Relaxed structures: amorphous Nb40Hf30La20Ti10 oxide

A learned potential made each cell by melting and quenching, and DFT then relaxed it at 0 K.

A cell of the glass, with its volume free (Hf10La7Nb13O69Ti3), relaxed in r2SCAN+rVV10:
102
Lattice="11.0907 0 0 0 11.0907 0 0 0 11.0907" pbc="T T T"
Hf 6.878 9.464 0.108
O 8.241 10.986 0.299
O 4.392 5.908 0.456
Nb 10.018 10.396 0.474
O 0.195 3.706 0.581
O 6.956 4.138 0.965
La 3.643 9.874 1.048
O 2.252 7.943 1.134
O 8.793 8.649 1.158
O 10.649 0.863 1.393
O 5.643 8.756 1.647
O 9.187 6.102 1.707
O 2.499 0.893 1.945
O 2.242 5.526 1.935
O 10.969 9.485 1.889
O 4.284 3.271 2.076
Nb 7.74 4.992 2.301
Hf 4.223 5.322 2.404
O 4.888 0.285 2.61
La 0.062 4.792 2.562
O 9.118 3.646 2.73
O 6.103 6.067 2.72
Ti 2.05 7.661 2.935
Nb 9.623 8.296 3.043
Nb 3.769 1.866 3.121
O 0.11 7.201 3.099
O 3.831 7.182 3.296
O 2.423 9.417 3.314
La 0.608 0.144 3.368
O 7.267 9.769 3.419
O 7.629 1.437 3.496
Hf 6.075 8.044 3.489
O 8.1 7.395 3.674
Nb 6.344 0.205 3.906
O 2.205 2.793 3.909
O 7.205 4.228 4.127
O 9.954 9.621 4.312
Nb 8.817 2.788 4.512
O 4.219 4.715 4.453
O 5.007 1.821 4.596
O 10.161 1.481 4.67
O 1.179 5.224 4.786
O 5.028 9.432 4.816
O 2.392 0.245 5.166
O 1.71 7.879 5.235
Nb 2.559 4.17 5.301
O 9.793 4.214 5.397
O 5.859 7.089 5.378
Hf 3.047 9.408 5.369
Hf 6.091 5.081 5.506
O 6.679 0.138 5.802
O 7.864 2.342 6.034
O 10.446 6.769 6.232
La 9.145 11.008 6.222
Ti 5.979 1.799 6.568
O 7.669 5.546 6.625
O 2.257 2.955 6.728
O 5.449 3.661 6.747
Nb 1.174 6.68 6.66
O 7.726 8.877 6.676
O 2.772 5.484 6.771
O 3.824 8.045 6.771
Nb 5.873 8.525 6.802
Nb 9.44 5.219 7.013
Hf 2.205 0.974 7.119
O 4.355 1.171 7.126
O 0.319 0.389 7.447
O 2.432 9.979 7.388
O 10.112 9.328 7.462
O 0.27 5.261 8.017
O 5.015 9.835 8.043
O 1.4 7.848 8.11
O 6.68 1.377 8.241
O 5.915 7.324 8.176
O 9.197 3.875 8.273
Ti 8.733 8.46 8.3
La 3.706 3.989 8.595
Hf 0.586 9.805 8.639
O 9.011 6.734 8.722
Nb 3.512 8.565 8.659
O 2.837 1.195 9.12
Hf 4.906 0.754 9.151
O 0.073 2.599 9.301
O 5.865 5.018 9.282
O 3.431 6.666 9.33
O 7.574 9.333 9.33
La 7.352 3.282 9.793
Nb 10.897 4.316 9.751
O 5.061 2.572 9.892
O 2.421 9.493 9.872
O 10.122 8.776 9.993
O 2.021 4.416 10.113
Nb 5.55 6.627 10.139
O 4.873 8.484 10.223
O 0.169 11.004 10.205
O 9.188 4.88 10.504
O 0.249 6.353 10.823
Hf 9.383 6.934 10.833
O 5.44 10.885 10.839
O 7.17 7.138 10.906
La 1.362 1.83 11.037
Hf 2.238 6.222 11.013

A cell of the glass, with its volume free (Hf10La7Nb13O69Ti3), relaxed in r2SCAN+rVV10:
102
Lattice="11.1165 0 0 0 11.1165 0 0 0 11.1165" pbc="T T T"
O 11.038 4.969 0.016
O 8.848 7.398 0.181
O 7.555 0.091 0.293
O 2.666 1.007 0.306
O 3.52 3.819 0.306
O 0.68 8.918 0.442
O 10.039 2.524 0.539
Hf 0.71 1.525 0.562
O 5.998 4.564 0.604
O 4.256 7.141 0.691
O 6.589 8.775 1.146
Nb 5.873 10.575 1.13
O 5.358 1.383 1.19
O 2.126 5.737 1.278
Hf 7.504 6.249 1.319
La 8.995 9.432 1.308
O 8.717 4.703 1.387
La 7.525 2.439 1.483
Hf 3.51 2.187 1.655
Nb 4.422 5.363 1.668
O 10.72 0.247 1.82
O 1.502 2.742 1.954
La 2.263 8.011 2.073
O 4.367 9.982 2.269
La 0.031 4.522 2.51
O 5.957 5.965 2.565
O 8.492 7.378 2.786
O 7.261 11.048 2.846
O 4.257 3.767 2.873
O 3.616 6.401 3.234
O 1.863 10.4 3.213
O 9.101 2.596 3.255
O 3.846 1.276 3.538
O 11.092 6.709 3.468
O 10.285 9.261 3.463
Nb 0.146 10.909 3.548
Nb 3.923 10.485 4.062
Nb 9.672 7.528 4.245
O 0.467 1.543 4.293
O 1.752 4.871 4.404
O 3.268 8.656 4.426
O 5.828 7.677 4.635
Ti 7.368 10.803 4.639
O 9.349 0.297 4.841
O 6.129 2.473 4.815
Nb 4.359 3.135 4.787
O 5.589 10.327 4.828
Nb 9.763 2.363 4.908
O 10.479 4.124 4.915
Nb 4.167 7.003 4.977
O 8.153 9.171 5.059
O 2.523 2.575 5.341
O 4.434 4.904 5.288
O 8.462 6.533 5.458
O 0.517 10.588 5.712
O 3.221 11.074 5.823
Nb 1.279 4.208 5.977
O 10.642 8.183 6.007
Nb 1.707 0.939 6.052
O 8.443 2.712 6.174
Hf 7.051 7.686 6.336
Hf 9.717 10.015 6.403
O 7.262 0.412 6.473
O 2.564 6.926 6.459
O 0.207 2.462 6.623
O 4.607 2.506 6.743
O 5.146 6.884 6.802
Nb 6.5 2.215 6.872
O 0.211 5.476 6.934
La 9.069 4.888 7.231
O 2.568 4.222 7.426
Hf 0.783 7.346 7.493
O 8.32 8.955 7.521
O 9.851 0.318 7.84
O 6.926 3.827 7.8
O 1.913 1.107 7.918
Hf 3.692 5.958 7.942
O 7.419 6.54 7.972
O 0.97 9.094 8.45
O 5.98 1.443 8.577
Hf 0.023 1.771 8.572
O 10.131 7.139 8.58
O 9.956 3.312 8.897
La 3.714 2.317 9.035
La 7.682 10.952 9.012
O 4.648 4.593 9.087
O 1.945 6.22 9.11
O 4.235 7.621 9.102
Nb 8.482 7.519 9.398
O 6.885 8.82 9.492
Hf 6.606 4.651 9.707
O 8.578 5.388 9.707
O 1.301 2.863 9.977
O 9.461 9.418 9.972
Ti 0.177 9.595 9.984
O 0.193 0.342 10.072
O 7.712 3.101 10.409
O 6.586 6.62 10.51
Nb 5.293 8.154 10.456
Ti 9.514 3.98 10.607
Hf 1.802 4.861 10.606
O 4.911 10.071 10.683

A cell of the glass, with its volume free (Hf9La5Nb13O66Ti4), relaxed in r2SCAN+rVV10:
97
Lattice="10.9855 0 0 0 10.9855 0 0 0 10.9855" pbc="T T T"
O 10.27 8.23 0.08
Hf 2.086 5.362 0.24
O 0.192 4.704 0.256
O 9.033 2.864 0.351
O 4.197 6.073 0.439
Nb 3.869 8.046 0.434
O 1.995 1.707 0.549
Nb 2.582 10.867 0.706
O 6.639 5.305 1.191
O 7.278 1.311 1.265
O 4.304 0.261 1.362
O 2.399 8.977 1.393
O 1.377 6.67 1.609
O 5.191 2.99 1.746
O 2.985 4.367 1.725
Nb 10.777 7.601 1.672
O 10.807 1.524 1.898
Nb 4.966 4.77 1.931
Hf 8.821 2.082 2.321
O 9.453 6.44 2.251
O 4.415 7.971 2.355
Hf 5.608 1.153 2.553
O 7.024 7.485 2.637
O 1.962 0.009 2.655
Ti 7.847 5.705 2.7
O 9.052 10.669 2.67
La 2.165 2.521 2.932
O 8.563 3.959 2.867
O 0.328 8.895 2.976
O 6.379 10.288 3.164
Hf 0.062 10.961 3.334
Hf 2.509 8.584 3.47
O 0.764 4.445 3.66
O 5.603 5.043 3.659
Nb 5.905 8.454 3.674
O 7.252 1.545 3.802
O 4.332 1.66 4.06
O 2.69 6.712 4.052
O 9.721 1.583 4.188
Nb 8.099 10.838 4.266
O 4.132 9.407 4.365
O 8.06 5.821 4.565
O 3.044 3.793 4.838
O 1.029 1.041 4.945
Nb 1.868 5.265 4.947
O 7.518 9.119 4.904
O 10.094 10.099 5
La 9.742 4.202 5.052
O 5.824 7.292 5.213
O 0.11 6.788 5.257
O 1.804 9.095 5.381
Hf 6.413 5.31 5.644
Hf 4.123 2.291 5.967
Ti 10.949 8.331 6.048
O 8.417 0.636 6.134
Nb 10.562 0.761 6.142
O 7.642 3.628 6.161
O 0.729 4.326 6.239
Ti 3.667 9.741 6.156
O 3.494 0.449 6.547
O 4.958 4.193 6.556
O 2.564 6.024 6.824
Hf 7.198 8.215 6.769
O 5.503 9.507 6.762
O 9.241 8.413 6.862
O 5.88 1.731 6.99
O 10.163 2.423 6.976
Nb 7.662 2.048 7.266
O 6.978 6.277 7.309
O 2.87 2.957 7.502
O 0.035 10.69 7.535
O 0.654 7.913 7.806
O 3.246 8.861 7.793
Hf 0.899 3.467 8.018
Nb 4.002 4.579 8.243
Nb 2.39 7.307 8.206
O 10.482 4.813 8.518
O 7.9 0.483 8.605
O 4.334 6.427 8.552
O 7.288 8.651 8.735
O 8.059 3.026 8.967
La 5.466 10.232 9.017
La 9.67 9.462 9.117
O 2.228 4.655 9.268
O 5.239 4.118 9.424
O 0.097 2.424 9.559
La 6.476 6.342 9.8
O 5.975 1.215 10.089
Nb 9.71 4.332 10.144
O 2.357 7.224 10.168
Nb 7.764 1.54 10.3
O 8.632 5.753 10.347
O 3.47 9.761 10.338
O 0.828 10.643 10.643
O 9.331 0.362 10.678
O 5.548 8.377 10.764
Ti 0.065 1.251 10.958

A cell of the glass, with its volume free (Hf10La7Nb13O69Ti3), relaxed in r2SCAN+rVV10:
102
Lattice="11.1712 0 0 0 11.1712 0 0 0 11.1712" pbc="T T T"
O 8.775 8.294 0.071
Hf 1.348 0.058 0.313
O 5.083 5.912 0.301
O 8.416 2.22 0.458
Hf 4.239 1.712 0.842
O 5.79 9.45 0.875
O 3.257 11.062 1.049
O 0.318 6.398 1.192
O 2.535 7.938 1.201
O 0.265 9.617 1.165
O 6.17 1.016 1.329
Ti 9.936 1.56 1.285
O 8.253 5.127 1.351
La 6.869 7.004 1.354
O 10.328 3.549 1.483
Nb 9.527 9.259 1.483
O 2.603 4.707 1.679
O 9.047 11.147 1.734
Hf 3.865 9.246 1.838
O 0.638 1.096 1.995
Nb 0.665 4.788 2.038
O 7.751 9.128 2.457
Nb 6.769 10.755 2.466
Hf 1.031 8.041 2.614
O 3.996 2.361 2.651
Ti 8.936 4.155 2.681
O 4.977 7.763 2.756
O 10.1 8.109 2.799
O 2.502 9.432 3.248
O 5.137 10.404 3.248
O 1.244 3.309 3.391
Hf 3.253 3.98 3.444
O 1.461 6.114 3.44
O 9.833 2.035 3.494
O 4.853 5.131 3.588
O 10.136 5.123 3.557
O 7.597 3.437 3.715
O 7.17 6.535 3.793
Nb 0.455 1.454 3.898
O 7.449 0.334 4.06
O 11.086 10.836 4.305
Nb 5.356 6.766 4.359
O 0.799 8.235 4.682
O 2.394 0.764 4.917
Nb 7.87 1.986 4.873
O 3.491 7.543 4.944
La 3.908 9.805 5.287
O 2.854 4.693 5.368
Hf 1.88 6.547 5.412
La 8.799 6.772 5.384
O 5.942 8.296 5.624
O 0.534 2.174 5.684
Nb 11.16 9.607 5.809
O 6.498 2.341 6
O 9.502 9.003 5.996
O 5.227 5.972 6.227
O 9.044 1.936 6.337
O 11.117 6.248 6.372
O 8.482 4.644 6.509
Nb 2.071 1.297 6.709
La 10.679 3.873 6.764
O 0.315 11.076 6.98
O 3.204 2.712 7.051
O 1.163 8.513 7.184
Hf 3.935 4.717 7.254
O 2.385 6.111 7.396
Ti 5.607 7.558 7.383
O 2.983 10.95 7.382
O 7.64 7.279 7.481
O 4.15 8.656 7.474
Hf 7.562 3.214 7.643
O 5.688 3.951 8.024
Nb 0.608 6.735 8.21
O 0.936 2.149 8.357
La 9.934 0.654 8.642
O 9.554 3.149 8.616
O 7.467 1.404 8.684
O 4.834 6.281 8.678
Hf 2.551 9.337 8.662
O 0.591 4.903 8.774
O 9.215 9.507 8.793
O 9.98 6.814 8.973
O 6.441 8.784 9.039
Nb 8.351 7.955 9.108
O 3.237 4.233 9.347
O 1.618 7.651 9.526
Nb 1.72 3.238 9.713
O 1.315 10.547 9.66
O 7.46 3.677 9.756
Hf 5.874 4.968 9.886
O 5.104 0.707 10.112
O 7.466 6.272 10.103
O 3.93 9.295 10.158
Nb 5.736 10.078 10.257
La 9.495 4.709 10.432
Nb 6.91 1.781 10.473
O 7.429 10.973 10.577
O 10.778 1.11 10.886
O 2.445 1.911 10.89
O 5.402 3.063 10.974
La 2.892 6.219 10.96
O 0.894 4.153 11.113

A cell of the glass, with its volume free (Hf10La7Nb13O69Ti3), relaxed in r2SCAN+rVV10:
102
Lattice="11.2087 0 0 0 11.2087 0 0 0 11.2087" pbc="T T T"
Nb 4.076 3.077 0.303
La 8.938 6.396 0.261
O 5.09 1.261 0.65
O 3.528 4.767 0.616
O 1.81 10.344 0.638
O 4.849 8.06 0.738
O 10.246 1.555 0.797
Nb 10.638 3.417 0.817
Ti 3.13 8.886 0.836
O 0.083 5.536 1.004
Hf 6.674 8.923 1.143
O 6.871 5.454 1.158
O 2.26 7.355 1.166
O 6.774 10.856 1.502
O 8.463 8.199 1.718
O 9.119 4.156 1.816
O 3.128 2.362 1.941
O 5.395 3.341 2.101
La 1.216 0.795 2.201
O 0.565 3.199 2.21
Nb 7.315 4.049 2.435
O 3.599 9.723 2.527
Hf 5.895 1.086 2.605
O 7.495 2.137 2.803
O 6.162 8.4 3.101
La 0.866 5.546 3.409
O 0.069 10.396 3.438
Nb 3.909 3.359 3.551
O 1.098 7.824 3.552
O 9.883 6.096 3.832
La 8.672 8.046 3.966
Nb 4.587 8.969 3.975
O 7.531 4.71 4.107
O 5.634 10.841 4.085
O 4.65 4.913 4.301
O 4.824 2.077 4.424
O 2.266 3.722 4.376
O 3.913 7.295 4.406
O 2.175 0.986 4.456
Nb 0.833 9.236 4.614
O 2.7 9.63 5.212
O 11.158 4.432 5.355
Hf 9.216 4.945 5.356
O 8.111 9.824 5.365
O 9.148 2.849 5.555
O 10.602 8.478 5.642
O 5.337 8.981 5.835
O 2.075 6.047 5.869
Nb 4.161 6.02 5.9
O 8.186 6.711 5.892
Nb 6.528 10.495 5.879
O 6.854 1.216 6.04
Nb 2.379 0.252 6.081
O 0.622 10.707 6.338
Hf 1.593 3.915 6.357
O 4.267 0.116 6.644
O 5.892 5.88 6.727
O 3.658 4.366 6.8
Nb 8.458 1.871 6.881
O 2.484 2.057 7.017
O 9.286 0.207 7.054
La 4.98 2.354 7.151
Hf 10.248 9.631 7.324
O 3.664 7.317 7.394
O 9.149 5.089 7.485
O 7.145 3.194 7.642
Nb 7.448 6.544 7.649
O 0.332 2.719 7.813
Hf 1.758 6.887 7.803
O 6.66 10.236 7.789
O 0.943 5.069 7.882
O 8.669 8.286 8.121
O 0.817 8.626 8.105
La 4.344 9.478 8.247
O 2.197 0.005 8.525
O 6.151 7.769 8.471
O 9.182 2.216 8.793
Hf 10.498 4.321 8.83
Nb 1.563 1.828 8.998
O 5.962 1.457 9.206
Ti 7.373 9.159 9.235
O 10.399 10.334 9.221
O 7.227 5.458 9.266
Hf 7.398 3.325 9.648
O 10.794 6.126 9.726
O 2.378 6.341 9.673
O 3.079 2.509 9.902
Hf 1.12 9.951 9.936
O 2.949 8.946 10.11
O 0.548 0.814 10.212
Hf 9.54 0.789 10.224
O 0.47 3.361 10.347
O 5.739 9.961 10.256
O 8.107 10.588 10.265
O 5.574 3.763 10.493
O 9.168 4.138 10.462
La 5.194 6.2 10.571
Ti 6.37 0.496 10.677
O 7.311 7.9 10.663
O 0.202 8.324 10.913
O 7.808 1.788 10.971
Nb 1.037 6.688 10.978

A cell of the glass, with its volume free (Hf10La7Nb13O69Ti3), relaxed in r2SCAN+rVV10:
102
Lattice="11.0931 0 0 0 11.0931 0 0 0 11.0931" pbc="T T T"
O 0.13 2.029 0.049
O 2.785 1.82 0.176
Hf 7.287 7.857 0.18
O 0.241 6.297 0.283
O 3.315 10.195 0.271
O 7.718 0.774 0.461
Nb 9.724 1.002 0.465
Nb 6.772 2.407 0.48
O 2.346 4.253 0.47
O 10.536 10.456 0.579
Nb 2.023 6.174 0.805
O 7.946 6.09 1.089
Nb 4.526 9.092 1.385
O 8.254 9.203 1.437
O 1.185 8.292 1.45
O 5.103 2.137 1.571
O 3.577 7.333 1.638
Nb 3.442 2.864 1.819
O 10.045 4.42 1.778
O 6.116 7.933 2.003
O 5.679 10.49 2.001
O 7.338 3.373 2.077
O 9.616 1.744 2.304
O 4.015 4.399 2.624
La 6.192 5.602 2.618
O 1.85 5.929 2.725
La 10.304 9.039 2.741
Nb 9.116 3.455 2.979
Nb 7.14 9.674 2.953
O 2.497 2.025 3.222
Hf 2.198 7.999 3.228
O 3.873 9.236 3.285
O 8.245 11.041 3.635
O 1.419 10.003 3.696
O 8.151 8.279 3.926
O 8.054 4.937 3.987
O 0.347 7.551 4.031
La 1.572 4.405 4.385
O 10.319 4.101 4.47
O 0.034 1.34 4.57
O 6.068 9.419 4.594
Hf 1.882 0.52 4.682
O 5.916 6.575 4.821
O 5.734 3.447 4.876
Nb 9.519 0.528 5.031
O 8.362 2.383 4.966
O 10.122 9.895 5.059
O 2.895 7.798 5.177
Ti 4.281 9.042 5.228
Nb 9.01 5.023 5.651
Hf 7.183 8.055 5.737
O 9.154 6.817 5.842
O 3.421 10.591 5.8
O 3.301 4.672 5.917
O 2.382 2.209 6.011
Hf 5.246 5.118 5.955
Nb 6.818 2.493 6.118
La 0.449 8.125 6.174
O 0.775 5.644 6.262
O 6.344 0.771 6.355
O 7.282 4.643 6.604
O 1.073 10.874 6.592
O 5.26 8.46 6.701
O 9.365 0.714 6.896
O 8.109 9.303 7.039
O 9.905 4.185 7.24
Nb 3.201 3.219 7.296
O 5.091 3.228 7.352
Ti 2.631 10.327 7.62
O 5 5.75 7.833
O 7.485 6.958 7.753
Ti 0.259 5.225 7.925
O 2.314 8.628 7.861
O 7.605 2.525 8.025
Hf 10.914 0.266 8.169
O 10.707 6.882 8.29
O 2.024 4.355 8.388
O 10.367 9.403 8.444
La 7.136 0.06 8.482
O 0.244 2.208 8.467
Nb 8.804 8.064 8.485
O 4.246 10.526 8.587
O 3.026 1.983 8.824
Hf 6.6 4.959 8.865
La 4.512 7.741 8.897
Hf 9.389 2.977 8.957
O 1.617 10.862 9.191
O 8.519 4.904 9.338
O 9.365 0.867 9.503
O 7.67 9.132 9.59
O 10.923 4.327 9.753
Hf 1.471 2.976 10.007
Nb 3.745 0.524 10.15
O 6.219 6.454 10.107
O 5.482 1.06 10.286
O 2.598 7.086 10.314
O 9.168 7.365 10.337
La 0.762 8.683 10.285
O 6.1 3.672 10.373
O 5.449 8.816 10.815
O 8.692 3.006 10.928
Hf 9.511 5.379 11.078
